Relaxed structures from a DFT study of a vacancy of C in SiC (P63mc)

They can include metastable forms and reference structures, such as a clean host or a free molecule. Learned potentials proposed many of the starting structures, and made any amorphous part.

A periodic cell (C199Si200, charge +2), relaxed in r2SCAN:
399
Lattice="15.3893 0 0 -7.6947 13.3275 0 0 0 20.1545" pbc="T T T"
C -0.002 0.001 1.89
C 3.077 0 1.888
C 6.156 0.001 1.89
C 9.233 0 1.889
C 12.311 0 1.889
C -1.54 2.666 1.888
C 1.538 2.667 1.89
C 4.617 2.667 1.89
C 7.695 2.666 1.888
C 10.772 2.666 1.889
C -3.079 5.331 1.889
C -0.001 5.331 1.889
C 3.077 5.332 1.889
C 6.155 5.331 1.889
C 9.233 5.331 1.889
C -4.617 7.996 1.888
C -1.539 7.997 1.889
C 1.539 7.997 1.889
C 4.616 7.997 1.889
C 7.694 7.997 1.889
C -6.156 10.661 1.89
C -3.078 10.661 1.89
C 0 10.662 1.889
C 3.077 10.662 1.889
C 6.155 10.662 1.889
Si -0.005 1.78 2.511
Si 3.077 1.785 2.489
Si 6.16 1.78 2.511
Si 9.235 1.778 2.515
Si 12.309 1.778 2.515
Si -1.54 4.444 2.515
Si 1.538 4.448 2.514
Si 4.617 4.448 2.514
Si 7.695 4.444 2.515
Si 10.772 4.443 2.516
Si -3.078 7.107 2.515
Si 0.001 7.109 2.516
Si 3.077 7.11 2.516
Si 6.154 7.109 2.516
Si 9.232 7.107 2.515
Si -4.617 9.769 2.511
Si -1.535 9.771 2.514
Si 1.54 9.773 2.516
Si 4.615 9.773 2.516
Si 7.69 9.771 2.514
Si -6.163 12.436 2.489
Si -3.072 12.436 2.489
Si 0.004 12.437 2.514
Si 3.077 12.438 2.516
Si 6.151 12.437 2.514
C -0.002 1.778 4.413
C 3.077 1.783 4.424
C 6.156 1.778 4.413
C 9.233 1.777 4.415
C 12.311 1.777 4.415
C -1.539 4.443 4.415
C 1.539 4.442 4.415
C 4.615 4.442 4.415
C 7.694 4.443 4.415
C 10.772 4.443 4.415
C -3.078 7.108 4.415
C 0 7.109 4.415
C 3.077 7.108 4.415
C 6.155 7.109 4.415
C 9.233 7.108 4.415
C -4.617 9.772 4.413
C -1.54 9.775 4.415
C 1.538 9.774 4.415
C 4.617 9.774 4.415
C 7.695 9.775 4.415
C -6.161 12.436 4.424
C -3.073 12.436 4.424
C -0.002 12.439 4.415
C 3.077 12.439 4.415
C 6.157 12.439 4.415
Si 3.077 0 4.851
Si 6.169 0.009 5.026
Si 9.236 0.002 5.033
Si 12.308 0.002 5.033
Si 15.375 0.009 5.026
Si 1.524 2.674 5.026
Si 4.63 2.674 5.026
Si 7.701 2.67 5.034
Si 10.772 2.667 5.036
Si 13.843 2.67 5.034
Si -0.003 5.333 5.033
Si 3.077 5.334 5.036
Si 6.158 5.333 5.033
Si 9.234 5.331 5.036
Si 12.31 5.331 5.036
Si -1.539 7.994 5.033
Si 1.539 7.997 5.037
Si 4.616 7.997 5.037
Si 7.694 7.994 5.033
Si 10.772 7.989 5.033
Si -3.079 10.647 5.026
Si 9.233 10.647 5.026
Si 0.002 10.661 5.036
Si 3.077 10.662 5.037
Si 6.153 10.661 5.036
C -1.539 2.665 6.926
C 1.552 2.66 6.919
C 4.602 2.66 6.919
C 7.693 2.665 6.926
C 10.772 2.666 6.927
C -3.078 5.331 6.927
C 0.003 5.331 6.925
C 3.077 5.33 6.927
C 6.151 5.331 6.925
C 9.233 5.331 6.927
C -4.617 7.998 6.926
C -1.538 8.001 6.925
C 1.539 7.997 6.927
C 4.616 7.997 6.927
C 7.693 8.001 6.925
C -6.158 10.677 6.919
C -3.077 10.677 6.919
C -0.001 10.663 6.927
C 3.077 10.662 6.927
C 6.156 10.663 6.927
C -7.683 13.319 6.919
C -1.551 13.319 6.919
C 1.536 13.325 6.925
C 4.619 13.325 6.925
Si 1.447 0.942 7.6
Si 4.707 0.941 7.6
Si 7.709 0.899 7.567
Si 10.772 0.893 7.562
Si 13.835 0.899 7.567
Si -0.017 3.562 7.567
Si 3.077 3.569 7.568
Si 6.171 3.562 7.567
Si 9.237 3.557 7.561
Si 12.307 3.557 7.561
Si -1.543 6.218 7.562
Si 1.539 6.224 7.562
Si 4.615 6.224 7.562
Si 7.698 6.218 7.562
Si 10.772 6.215 7.561
Si -3.08 8.868 7.567
Si 0.003 8.884 7.562
Si 3.077 8.885 7.56
Si 6.151 8.884 7.562
Si 9.234 8.868 7.567
Si -4.617 11.445 7.6
Si -1.527 11.544 7.568
Si 1.541 11.548 7.562
Si 4.613 11.548 7.562
Si 7.682 11.544 7.568
C 1.543 0.886 9.451
C 4.612 0.886 9.451
C 7.693 0.889 9.454
C 10.772 0.889 9.454
C 13.851 0.889 9.454
C 0 3.554 9.454
C 3.077 3.557 9.454
C 6.154 3.554 9.454
C 9.232 3.554 9.454
C 12.311 3.554 9.454
C -1.54 6.22 9.454
C 1.538 6.22 9.454
C 4.616 6.22 9.454
C 7.694 6.22 9.454
C 10.772 6.221 9.454
C -3.079 8.887 9.454
C 0 8.885 9.454
C 3.077 8.885 9.454
C 6.155 8.885 9.454
C 9.233 8.887 9.454
C -1.537 11.549 9.454
C 7.691 11.55 9.454
C -4.617 11.556 9.451
C 1.539 11.551 9.454
C 4.616 11.551 9.454
Si 3.077 0 10.09
Si 1.54 2.683 10.088
Si 4.614 2.683 10.088
Si 7.697 2.668 10.085
Si 10.772 2.666 10.082
Si 13.847 2.668 10.085
Si -3.079 5.331 10.082
Si 0 5.336 10.082
Si 3.077 5.341 10.083
Si 6.155 5.336 10.082
Si 9.233 5.331 10.082
Si -1.535 7.995 10.082
Si 1.54 7.998 10.082
Si 4.615 7.998 10.082
Si 7.69 7.995 10.082
Si 10.772 7.993 10.085
Si -3.063 10.655 10.088
Si 0.007 10.658 10.083
Si 3.077 10.661 10.082
Si 6.147 10.658 10.083
Si 9.217 10.655 10.088
Si -1.526 13.318 10.088
Si 1.542 13.325 10.082
Si 4.612 13.325 10.082
Si 7.68 13.318 10.088
C 0.001 0.001 11.965
C 3.077 0 11.962
C 6.153 0.001 11.965
C 9.233 0.001 11.967
C 12.311 0.001 11.967
C -1.54 2.666 11.967
C 1.539 2.664 11.965
C 4.616 2.664 11.965
C 7.694 2.666 11.967
C 10.772 2.666 11.967
C -3.079 5.331 11.967
C -0.001 5.331 11.967
C 3.077 5.331 11.967
C 6.155 5.331 11.967
C 9.233 5.331 11.967
C -4.617 7.997 11.967
C -1.54 7.997 11.967
C 1.538 7.997 11.967
C 4.616 7.997 11.967
C 7.694 7.997 11.967
C -6.155 10.664 11.965
C -3.08 10.664 11.966
C -0.001 10.662 11.967
C 3.077 10.663 11.967
C 6.155 10.662 11.967
Si -0.003 1.779 12.601
Si 3.077 1.779 12.602
Si 6.158 1.779 12.601
Si 9.234 1.778 12.601
Si 12.309 1.778 12.601
Si -1.54 4.444 12.601
Si 1.538 4.446 12.601
Si 4.617 4.446 12.601
Si 7.695 4.444 12.601
Si 10.772 4.443 12.601
Si -3.078 7.107 12.601
Si 0 7.109 12.601
Si 3.077 7.11 12.601
Si 6.154 7.109 12.601
Si 9.232 7.107 12.601
Si -4.617 9.771 12.601
Si -1.537 9.772 12.601
Si 1.54 9.773 12.601
Si 4.615 9.773 12.601
Si 7.691 9.772 12.601
Si -6.158 12.438 12.602
Si -3.077 12.438 12.602
Si 0.003 12.438 12.601
Si 3.077 12.439 12.601
Si 6.152 12.438 12.601
C 0 1.777 14.492
C 3.077 1.777 14.492
C 6.155 1.777 14.492
C 9.233 1.777 14.493
C 12.311 1.777 14.493
C -1.54 4.443 14.493
C 1.538 4.442 14.492
C 4.616 4.442 14.492
C 7.694 4.443 14.493
C 10.772 4.443 14.493
C -3.078 7.108 14.493
C -0.001 7.108 14.493
C 3.077 7.108 14.493
C 6.155 7.108 14.493
C 9.233 7.108 14.493
C -4.617 9.774 14.492
C -1.54 9.774 14.492
C 1.538 9.774 14.493
C 4.616 9.774 14.493
C 7.695 9.774 14.492
C -6.156 12.44 14.492
C -3.079 12.44 14.492
C -0.001 12.44 14.492
C 3.077 12.44 14.493
C 6.156 12.44 14.492
Si -0.001 0.001 15.117
Si 3.077 0 15.117
Si 6.156 0.001 15.117
Si 9.234 0.001 15.117
Si 12.31 0.001 15.117
Si -1.54 2.666 15.117
Si 1.538 2.666 15.116
Si 4.617 2.666 15.117
Si 7.695 2.666 15.117
Si 10.772 2.666 15.117
Si -3.079 5.331 15.117
Si -0.001 5.332 15.117
Si 3.077 5.332 15.117
Si 6.156 5.332 15.117
Si 9.233 5.331 15.117
Si -4.617 7.996 15.117
Si -1.54 7.996 15.117
Si 1.538 7.997 15.117
Si 4.616 7.997 15.117
Si 7.694 7.996 15.117
Si -6.156 10.662 15.117
Si -3.078 10.662 15.117
Si 0 10.662 15.117
Si 3.077 10.662 15.117
Si 6.155 10.662 15.117
C -0.001 0 17.005
C 3.077 0 17.005
C 6.155 0 17.005
C 9.233 0 17.005
C 12.311 0 17.005
C -1.539 2.666 17.005
C 1.538 2.666 17.005
C 4.616 2.666 17.005
C 7.694 2.666 17.005
C 10.772 2.666 17.005
C -3.078 5.331 17.005
C 0 5.331 17.005
C 3.077 5.331 17.005
C 6.155 5.331 17.005
C 9.233 5.331 17.005
C -4.617 7.997 17.005
C -1.539 7.997 17.005
C 1.538 7.997 17.005
C 4.616 7.997 17.005
C 7.694 7.997 17.005
C -6.156 10.662 17.005
C -3.078 10.662 17.005
C 0 10.662 17.005
C 3.077 10.662 17.005
C 6.155 10.662 17.005
Si 1.538 0.889 17.631
Si 4.617 0.889 17.631
Si 7.695 0.889 17.633
Si 10.772 0.889 17.634
Si 13.849 0.889 17.633
Si -0.001 3.555 17.633
Si 3.077 3.555 17.633
Si 6.156 3.555 17.633
Si 9.233 3.555 17.634
Si 12.311 3.555 17.634
Si -1.54 6.22 17.634
Si 1.538 6.22 17.634
Si 4.616 6.22 17.634
Si 7.694 6.22 17.634
Si 10.772 6.219 17.634
Si -3.078 8.885 17.633
Si 0 8.885 17.634
Si 3.077 8.885 17.635
Si 6.155 8.885 17.634
Si 9.233 8.885 17.633
Si -4.617 11.55 17.631
Si -1.539 11.55 17.633
Si 1.539 11.551 17.634
Si 4.616 11.551 17.634
Si 7.693 11.55 17.633
C 1.538 0.889 19.531
C 4.617 0.889 19.531
C 7.694 0.889 19.531
C 10.772 0.889 19.531
C 13.85 0.889 19.531
C -0.001 3.555 19.531
C 3.077 3.555 19.531
C 6.155 3.555 19.531
C 9.233 3.554 19.531
C 12.311 3.554 19.531
C -1.539 6.22 19.531
C 1.539 6.22 19.531
C 4.616 6.22 19.531
C 7.694 6.22 19.531
C 10.772 6.22 19.531
C -3.078 8.885 19.531
C 0 8.885 19.531
C 3.077 8.885 19.531
C 6.155 8.885 19.531
C 9.233 8.885 19.531
C -4.617 11.55 19.531
C -1.539 11.551 19.531
C 1.539 11.551 19.531
C 4.616 11.551 19.531
C 7.694 11.551 19.531
Si 3.077 0 20.138
Si 6.157 0 20.146
Si 15.387 0 20.146
Si -1.541 2.667 20.15
Si 1.538 2.668 20.146
Si 4.617 2.668 20.146
Si 7.695 2.667 20.15
Si -4.617 7.996 20.15
Si -3.077 10.661 20.146
Si 9.232 10.661 20.146
Si 9.234 0 20.151
Si 12.31 0 20.151
Si 10.772 2.666 20.151
Si -3.078 5.331 20.151
Si 0 5.333 20.151
Si 3.077 5.333 20.15
Si 6.155 5.333 20.151
Si 9.233 5.331 20.151
Si -1.538 7.996 20.151
Si 1.539 7.997 20.151
Si 4.616 7.997 20.151
Si 7.693 7.996 20.151
Si 0.001 10.661 20.15
Si 3.077 10.662 20.151
Si 6.154 10.661 20.15

A periodic cell (C199Si200, charge +1, net moment 1 μB), relaxed in r2SCAN:
399
Lattice="15.3893 0 0 -7.6947 13.3275 0 0 0 20.1545" pbc="T T T"
Si 0.006 0.001 0.002
Si 12.315 0.001 0
Si -1.536 2.667 -0.001
Si -3.076 5.333 -0.001
Si 0.002 5.333 -0.001
Si -4.615 7.999 -0.001
Si -1.537 7.998 -0.001
Si 1.54 7.998 -0.002
Si 4.618 7.998 -0.001
Si 7.697 8 0
Si -6.153 10.667 0.002
Si 3.079 10.663 -0.001
Si 6.157 10.664 0
C 0.012 0.001 1.9
C 3.089 0.007 1.885
C 6.166 0.005 1.881
C 9.241 0.003 1.886
C 12.319 0.001 1.891
C -1.535 2.667 1.891
C 1.541 2.669 1.885
C 4.626 2.673 1.881
C 7.701 2.67 1.885
C 10.777 2.668 1.888
C -3.075 5.333 1.89
C 0.003 5.333 1.891
C 3.079 5.334 1.888
C 6.161 5.337 1.886
C 9.238 5.335 1.888
C -4.614 8 1.891
C -1.537 7.999 1.891
C 1.54 7.998 1.889
C 4.619 7.999 1.889
C 7.699 8.003 1.891
C -6.149 10.672 1.9
C -3.075 10.663 1.885
C 0.003 10.663 1.888
C 3.08 10.663 1.889
C 6.159 10.665 1.892
Si 0.004 1.781 2.518
Si 3.086 1.79 2.493
Si 6.164 1.783 2.508
Si 9.239 1.78 2.515
Si 12.315 1.779 2.518
Si -1.537 4.445 2.519
Si 1.542 4.445 2.518
Si 7.699 4.447 2.515
Si 10.776 4.445 2.518
Si 4.622 4.452 2.511
Si -3.076 7.11 2.519
Si 0.002 7.11 2.519
Si 3.079 7.111 2.518
Si 6.159 7.114 2.517
Si 9.236 7.112 2.518
Si -4.613 9.776 2.518
Si -1.536 9.776 2.518
Si 1.542 9.774 2.518
Si 4.619 9.775 2.519
Si 7.698 9.78 2.521
Si -3.063 12.44 2.493
Si 0.01 12.44 2.511
Si 3.084 12.44 2.517
Si 6.162 12.44 2.521
Si -6.136 12.451 2.525
C 0.006 1.778 4.418
C 3.093 1.81 4.393
C 6.163 1.782 4.407
C 9.239 1.779 4.413
C 12.316 1.778 4.416
C -1.537 4.443 4.417
C 1.541 4.439 4.419
C 7.698 4.447 4.413
C 10.775 4.445 4.415
C 4.624 4.457 4.407
C -3.078 7.11 4.416
C -0.001 7.108 4.418
C 3.078 7.109 4.415
C 6.16 7.117 4.415
C 9.236 7.113 4.416
C -4.614 9.779 4.418
C -1.541 9.778 4.419
C 1.539 9.774 4.415
C 4.619 9.776 4.416
C 7.703 9.786 4.42
C -3.043 12.436 4.393
C 0.015 12.439 4.407
C 3.087 12.44 4.415
C 6.17 12.441 4.42
C -6.112 12.465 4.462
Si 0.01 0.007 5.042
Si 6.182 0.003 5.015
Si 9.244 0.002 5.033
Si 12.318 0.001 5.037
Si 3.167 0.052 4.977
Si -1.537 2.667 5.037
Si 1.542 2.662 5.033
Si 4.632 2.688 5.015
Si 7.703 2.671 5.031
Si 10.777 2.668 5.036
Si -3.077 5.332 5.037
Si 0.001 5.33 5.037
Si 3.079 5.334 5.035
Si 6.162 5.34 5.033
Si 9.237 5.334 5.036
Si -4.616 7.998 5.037
Si -1.54 7.999 5.037
Si 1.538 7.997 5.038
Si 4.617 7.998 5.037
Si 7.698 8.003 5.037
Si -6.145 10.668 5.042
Si -3.08 10.668 5.032
Si 0.002 10.663 5.035
Si 3.079 10.662 5.037
Si 6.156 10.663 5.04
C 9.232 -0.001 6.924
C 1.566 2.61 6.929
C 4.613 2.678 6.906
C 7.696 2.667 6.922
C 10.774 2.666 6.927
C 13.852 2.66 6.929
C -3.079 5.331 6.928
C 0.004 5.319 6.928
C 3.073 5.323 6.926
C 6.153 5.332 6.924
C 9.234 5.333 6.927
C -1.548 8.007 6.928
C 1.533 7.994 6.928
C 4.61 7.992 6.927
C 7.689 7.997 6.928
C 10.767 8.002 6.929
C -3.113 10.714 6.929
C -0.01 10.663 6.926
C 3.07 10.66 6.927
C 6.143 10.655 6.93
C 9.212 10.662 6.931
C -1.531 13.319 6.906
C 4.614 13.323 6.928
C 7.684 13.309 6.931
Si 4.651 0.909 7.486
Si 1.486 0.844 7.627
Si 7.702 0.897 7.558
Si 10.77 0.891 7.56
Si 13.836 0.89 7.568
Si -0.001 3.536 7.566
Si 3.076 3.551 7.56
Si 6.166 3.558 7.558
Si 9.236 3.556 7.558
Si 12.31 3.555 7.561
Si -1.544 6.218 7.561
Si 1.537 6.218 7.559
Si 4.612 6.216 7.558
Si 7.695 6.218 7.56
Si 10.772 6.219 7.561
Si -3.095 8.894 7.566
Si -0.003 8.886 7.559
Si 3.072 8.882 7.559
Si 6.146 8.879 7.562
Si 9.227 8.873 7.568
Si -4.683 11.528 7.627
Si 1.533 11.549 7.558
Si 4.606 11.546 7.562
Si 7.669 11.536 7.57
Si -1.543 11.552 7.56
C 4.586 0.871 9.397
C 7.685 0.887 9.447
C 6.149 3.547 9.447
C 3.069 3.551 9.45
C -1.546 11.546 9.45
C 1.521 0.883 9.487
C 10.766 0.887 9.454
C 13.842 0.885 9.459
C -0.003 3.549 9.455
C 9.229 3.552 9.452
C 12.309 3.552 9.455
C -1.543 6.218 9.454
C 1.535 6.217 9.453
C 4.612 6.216 9.453
C 7.69 6.215 9.454
C 10.769 6.219 9.455
C -3.085 8.886 9.455
C -0.005 8.884 9.453
C 3.072 8.883 9.454
C 6.149 8.881 9.456
C 9.226 8.881 9.459
C -4.631 11.539 9.487
C 1.532 11.549 9.453
C 4.609 11.548 9.456
C 7.684 11.545 9.461
Si 1.532 2.673 10.09
Si 4.605 2.662 10.06
Si 7.691 2.664 10.077
Si 10.768 2.664 10.079
Si 13.844 2.663 10.084
Si -0.004 5.331 10.079
Si 3.073 5.332 10.078
Si 6.15 5.328 10.077
Si 9.23 5.329 10.079
Si 12.308 5.33 10.08
Si -1.542 7.995 10.079
Si 1.535 7.995 10.079
Si 4.61 7.993 10.079
Si 7.685 7.99 10.082
Si 10.767 7.993 10.084
Si 9.211 10.649 10.098
Si -3.076 10.654 10.09
Si -0.003 10.659 10.078
Si 3.071 10.659 10.079
Si 6.143 10.655 10.084
Si -4.629 13.321 10.089
Si -1.549 13.32 10.06
Si 1.533 13.325 10.077
Si 4.606 13.324 10.082
Si 7.672 13.316 10.098
C 3.075 -0.001 11.968
C 6.144 0.001 11.951
C 9.228 -0.001 11.964
C 1.535 2.665 11.971
C 4.611 2.656 11.951
C 7.691 2.664 11.963
C 10.769 2.664 11.966
C 13.846 2.664 11.969
C -0.004 5.329 11.966
C 3.073 5.328 11.965
C 6.152 5.327 11.964
C 9.23 5.33 11.966
C 12.308 5.33 11.967
C -1.543 7.995 11.966
C 1.534 7.995 11.966
C 4.612 7.994 11.967
C 7.689 7.994 11.969
C 10.768 7.995 11.969
C -3.081 10.66 11.971
C -0.006 10.661 11.965
C 3.072 10.66 11.967
C 6.149 10.659 11.97
C 9.225 10.658 11.976
C 4.611 13.326 11.969
C 7.687 13.323 11.977
Si -0.006 1.776 12.603
Si 3.074 1.776 12.599
Si 6.152 1.775 12.591
Si 9.23 1.776 12.597
Si 12.307 1.775 12.6
Si -1.543 4.442 12.6
Si 1.535 4.443 12.601
Si 4.613 4.439 12.591
Si 7.691 4.441 12.597
Si 10.769 4.441 12.599
Si -3.081 7.106 12.6
Si -0.004 7.107 12.598
Si 3.074 7.106 12.598
Si 6.15 7.105 12.599
Si 9.229 7.106 12.6
Si -4.621 9.77 12.603
Si -1.541 9.771 12.601
Si 1.535 9.772 12.598
Si 4.61 9.77 12.6
Si 7.686 9.769 12.605
Si -6.162 12.436 12.604
Si -3.081 12.438 12.599
Si -0.006 12.439 12.591
Si 3.072 12.437 12.599
Si 6.147 12.435 12.605
C -0.002 1.776 14.495
C 3.076 1.777 14.492
C 6.153 1.776 14.486
C 9.232 1.777 14.49
C 12.309 1.776 14.494
C -1.541 4.442 14.494
C 1.536 4.442 14.493
C 4.615 4.44 14.487
C 7.693 4.442 14.49
C 10.771 4.442 14.493
C -3.08 7.108 14.494
C -0.003 7.107 14.492
C 3.075 7.107 14.492
C 6.153 7.107 14.493
C 9.231 7.108 14.494
C -4.619 9.773 14.495
C -1.541 9.772 14.493
C 1.536 9.773 14.492
C 4.614 9.772 14.494
C 7.691 9.772 14.497
C -6.158 12.439 14.495
C -3.08 12.439 14.492
C -0.004 12.44 14.487
C 3.075 12.438 14.493
C 6.152 12.437 14.497
Si 3.076 0 15.117
Si 6.154 0 15.114
Si 9.231 0 15.114
Si 12.308 0 15.118
Si 15.386 -0.001 15.119
Si 1.537 2.666 15.117
Si 4.616 2.665 15.114
Si 7.693 2.665 15.113
Si 10.77 2.665 15.116
Si 13.848 2.665 15.118
Si -0.002 5.331 15.117
Si 3.076 5.33 15.114
Si 6.154 5.33 15.114
Si 9.232 5.33 15.116
Si 12.309 5.331 15.117
Si -1.541 7.995 15.117
Si 1.537 7.996 15.116
Si 4.614 7.995 15.117
Si 7.692 7.995 15.118
Si 10.77 7.995 15.118
Si -3.079 10.661 15.117
Si -0.002 10.662 15.114
Si 3.075 10.661 15.117
Si 6.152 10.661 15.12
Si 9.231 10.661 15.119
C 0 0 17.007
C 3.078 0.001 17.005
C 6.156 0.001 17.002
C 9.234 0 17.003
C 12.312 0 17.007
C -1.539 2.665 17.007
C 1.539 2.666 17.005
C 4.617 2.667 17.002
C 7.695 2.666 17.002
C 10.773 2.666 17.005
C -3.078 5.332 17.006
C 0 5.332 17.005
C 3.078 5.332 17.003
C 6.155 5.332 17.003
C 9.233 5.332 17.005
C -4.618 7.997 17.007
C -1.539 7.997 17.005
C 1.539 7.997 17.004
C 4.616 7.997 17.005
C 7.694 7.998 17.007
C -6.156 10.663 17.007
C -3.078 10.663 17.005
C 0 10.663 17.003
C 3.078 10.663 17.005
C 6.155 10.662 17.008
Si 1.539 0.889 17.634
Si 4.618 0.89 17.631
Si 7.696 0.89 17.631
Si 10.773 0.889 17.635
Si 13.851 0.889 17.637
Si 0 3.555 17.634
Si 3.078 3.555 17.632
Si 6.157 3.556 17.631
Si 9.234 3.555 17.633
Si 12.312 3.555 17.636
Si -1.539 6.22 17.636
Si 1.539 6.22 17.634
Si 4.617 6.22 17.634
Si 7.695 6.221 17.635
Si 10.773 6.22 17.636
Si -3.078 8.885 17.634
Si 0 8.886 17.634
Si 3.078 8.886 17.635
Si 6.155 8.885 17.637
Si 9.234 8.887 17.637
Si -4.617 11.551 17.634
Si -1.538 11.551 17.632
Si 1.539 11.551 17.634
Si 4.616 11.551 17.637
Si 7.695 11.551 17.638
C 1.542 0.89 19.531
C 4.621 0.892 19.527
C 7.699 0.891 19.527
C 10.776 0.89 19.531
C 13.855 0.889 19.535
C 0.001 3.556 19.53
C 3.08 3.556 19.529
C 6.16 3.558 19.527
C 9.237 3.557 19.53
C 12.314 3.556 19.532
C -1.537 6.221 19.532
C 1.54 6.221 19.53
C 4.618 6.221 19.53
C 7.697 6.223 19.531
C 10.775 6.222 19.532
C -3.076 8.886 19.53
C 0.001 8.886 19.53
C 3.079 8.886 19.531
C 6.157 8.887 19.533
C 9.236 8.89 19.535
C -4.614 11.553 19.531
C -1.537 11.552 19.529
C 1.541 11.552 19.53
C 4.619 11.552 19.533
C 7.697 11.553 19.535
Si 3.082 0.003 20.145
Si 6.162 0.003 20.145
Si 1.54 2.669 20.148
Si 4.622 2.67 20.145
Si 7.699 2.669 20.149
Si -3.075 10.662 20.148
Si 9.238 0.002 20.15
Si 10.776 2.667 20.152
Si 3.079 5.334 20.151
Si 6.159 5.335 20.15
Si 9.236 5.334 20.152
Si 0.002 10.663 20.151
